Relaxed crystal structures

SnSiO4 (I41/amd), relaxed in HSE06:
{"group": "I4_1/amd", "origin": 2, "cell": {"a": 6.46, "c": 6.052}, "sites": [["Sn", "4a", 0, 0.75, 0.125], ["Si", "4b", 0, 0.75, 0.625], ["O", "16h", 0, 0.0635, 0.1943]]}

In2SiO5 (C2/c), relaxed in HSE06:
{"group": "C2/c", "cell": {"a": 13.785, "b": 6.56, "c": 10.304, "beta": 121.06}, "sites": [["In", "8f", 0.5467, 0.7568, 0.4888], ["In", "8f", 0.1438, 0.3883, 0.8445], ["Si", "8f", 0.3211, 0.5964, 0.1913], ["O", "8f", 0.4211, 0.5368, 0.3619], ["O", "8f", 0.3661, 0.787, 0.1348], ["O", "8f", 0.2069, 0.6585, 0.1914], ["O", "8f", 0.2987, 0.4125, 0.0739], ["O", "8f", 0.0099, 0.4148, 0.8875]]}

Tl2Si2O7 (C2/m), relaxed in HSE06:
{"group": "C2/m", "cell": {"a": 6.874, "b": 8.829, "c": 4.745, "beta": 103.2}, "sites": [["Tl", "4g", 0, 0.3052, 0], ["Si", "4i", 0.2139, 0, 0.4119], ["O", "2c", 0, 0, 0.5], ["O", "4i", 0.3841, 0, 0.713], ["O", "8j", 0.2317, 0.1521, 0.2236]]}

In2SiO5 (P-1), relaxed in HSE06:
{"group": "P-1", "cell": {"a": 7.692, "b": 8.612, "c": 6.288, "alpha": 90.65, "beta": 101, "gamma": 105.52}, "sites": [["In", "2i", 0.3552, 0.7058, 0.4676], ["In", "2i", 0.303, 0.7018, 0.9541], ["In", "2i", 0.1007, 0.3728, 0.6336], ["In", "2i", 0.1325, 0.9441, 0.1891], ["Si", "2i", 0.2939, 0.0594, 0.7181], ["Si", "2i", 0.2817, 0.336, 0.178], ["O", "2i", 0.1113, 0.1712, 0.127], ["O", "2i", 0.1377, 0.7022, 0.1972], ["O", "2i", 0.2702, 0.4463, 0.9695], ["O", "2i", 0.2862, 0.9486, 0.9264], ["O", "2i", 0.1151, 0.1332, 0.6715], ["O", "2i", 0.1336, 0.6258, 0.6393], ["O", "2i", 0.2826, 0.4365, 0.4014], ["O", "2i", 0.2994, 0.9536, 0.5047], ["O", "2i", 0.4755, 0.2816, 0.2258], ["O", "2i", 0.4784, 0.2146, 0.7605]]}

TiSiO4 (Cmcm), relaxed in HSE06:
{"group": "Cmcm", "cell": {"a": 5.308, "b": 7.936, "c": 6.216}, "sites": [["Ti", "4a", 0, 0, 0], ["Si", "4c", 0, 0.3485, 0.25], ["O", "8f", 0, 0.2295, 0.0416], ["O", "8g", 0.2534, 0.4705, 0.25]]}
